Relaxed surfaces of CuAu3Ta8 (Pmmm)

Miller indices refer to the conventional cell with roughly a = 3.6 Å, b = 4.3 Å, c = 13.3 Å. A slab's termination, or an adsorbate's site, needn't be the most stable one. Unless it was free, the lattice is the bulk crystal's, which may come from another functional.

A (001) slab (6 Au, 2 Cu and 16 Ta atoms), relaxed in r2SCAN:
24
Lattice="5.6047 0 0 0.9203 5.5286 0 0 0 28.1955" pbc="T T F"
Au 4.434 1.382 7.735
Au 4.894 4.146 7.734
Ta 2.762 0.186 9.725
Ta 0.5 2.578 9.725
Ta 3.218 2.952 9.723
Ta 0.965 5.341 9.723
Ta 4.434 1.382 11.932
Ta 4.894 4.146 11.913
Ta 1.631 1.382 11.993
Ta 2.091 4.146 12.011
Cu 0 0 14.098
Au 2.802 0 14.098
Au 0.46 2.764 14.098
Cu 3.263 2.764 14.098
Ta 4.434 1.382 16.184
Ta 4.894 4.146 16.203
Ta 1.631 1.382 16.282
Ta 2.091 4.146 16.264
Ta 5.56 0.188 18.472
Ta 3.307 2.576 18.472
Ta 6.025 2.95 18.471
Ta 3.763 5.343 18.471
Au 1.631 1.382 20.461
Au 2.091 4.146 20.46

A (001) slab (3 Au, 1 Cu and 8 Ta atoms), relaxed in r2SCAN with the first 4 atoms held:
12
Lattice="3.6232 0 0 0 4.2762 0 0 0 25.9409" pbc="T T F"
Ta 0 2.138 11.946
Ta 1.812 0 11.962
Cu 0 0 14.098
Au 1.812 2.138 14.098
Au 1.812 0 7.569
Au 0 2.138 7.57
Ta 0 0 9.715
Ta 1.812 2.138 9.717
Ta 1.812 0 16.231
Ta 0 2.138 16.247
Ta 0 0 18.451
Ta 1.812 2.138 18.451

A (113) slab (15 Au, 5 Cu and 40 Ta atoms), relaxed in r2SCAN:
60
Lattice="5.6047 0 0 1.4219 15.6698 0 0 0 24.3672" pbc="T T F"
Au 1.1 6.434 7.387
Au 3.903 6.437 7.387
Ta 1.492 1.122 7.547
Ta 2.64 3.707 7.545
Ta 5.441 3.705 7.55
Au 1.884 14.155 7.536
Ta 4.281 1.118 7.553
Ta 5.01 9.048 7.555
Ta 2.209 9.051 7.554
Ta 3.363 11.617 7.65
Ta 6.179 11.594 7.606
Cu 4.68 14.222 7.642
Ta 0.444 2.299 9.836
Ta 3.246 2.303 9.839
Au 1.59 4.934 9.825
Au 4.393 4.938 9.827
Ta 2.791 7.543 9.812
Ta 5.594 7.544 9.813
Ta 3.49 15.305 9.829
Ta 6.293 15.308 9.821
Ta 1.157 10.211 9.887
Ta 3.956 10.19 9.89
Cu 2.328 12.721 9.906
Au 5.123 12.738 9.898
Ta 0.924 0.812 12.185
Ta 3.726 0.81 12.187
Au 2.091 3.446 12.184
Au 4.894 3.446 12.184
Ta 3.259 6.08 12.182
Ta 6.062 6.082 12.18
Ta 1.638 8.708 12.182
Ta 4.438 8.721 12.201
Au 2.802 11.281 12.184
Cu 5.605 11.281 12.184
Ta 6.771 13.841 12.166
Ta 3.967 13.854 12.186
Au 2.593 1.958 14.542
Au 5.395 1.954 14.54
Ta 0.937 4.589 14.528
Ta 3.739 4.593 14.531
Ta 2.114 7.257 14.538
Ta 4.917 7.254 14.546
Cu 3.277 9.841 14.461
Au 6.086 9.823 14.469
Ta 1.649 12.372 14.477
Ta 4.447 12.351 14.48
Ta 2.814 15.019 14.555
Ta 5.615 15.017 14.554
Cu 0.925 8.34 16.725
Ta 2.242 10.945 16.717
Ta 1.543 3.185 16.822
Ta 4.346 3.187 16.817
Ta 2.691 5.77 16.82
Ta 5.506 5.774 16.815
Au 3.72 8.407 16.831
Ta 5.03 10.968 16.761
Ta 3.396 13.511 16.814
Ta 6.199 13.514 16.812
Au 0.28 0.455 16.98
Au 3.083 0.458 16.98

A (010) slab (9 Au, 3 Cu and 24 Ta atoms), relaxed in r2SCAN with the first 12 atoms held:
36
Lattice="3.6232 0 0 0 13.2955 0 0 0 25.5904" pbc="T T F"
Au 1.812 0 11.726
Ta 0 2.152 11.726
Ta 1.812 4.392 11.726
Au 0 6.648 11.726
Ta 1.812 8.904 11.726
Ta 0 11.144 11.726
Cu 0 0 13.864
Ta 1.812 2.135 13.864
Ta 0 4.393 13.864
Au 1.812 6.648 13.864
Ta 0 8.902 13.864
Ta 1.812 11.16 13.864
Au 0 6.648 7.397
Ta 0 2.238 7.481
Ta 1.812 4.353 7.455
Ta 1.812 8.943 7.455
Ta 0 11.058 7.481
Au 1.812 0 7.605
Ta 1.812 2.154 9.544
Ta 0 4.419 9.521
Ta 0 8.876 9.521
Ta 1.812 11.142 9.544
Au 1.812 6.648 9.622
Cu 0 0 9.708
Au 1.812 0 15.873
Au 0 6.648 15.973
Ta 0 2.174 16.06
Ta 1.812 4.42 16.085
Ta 1.812 8.876 16.085
Ta 0 11.121 16.06
Cu 0 0 17.857
Ta 1.812 2.21 18.118
Ta 1.812 11.086 18.118
Ta 0 4.336 18.159
Au 1.812 6.648 18.205
Ta 0 8.959 18.159
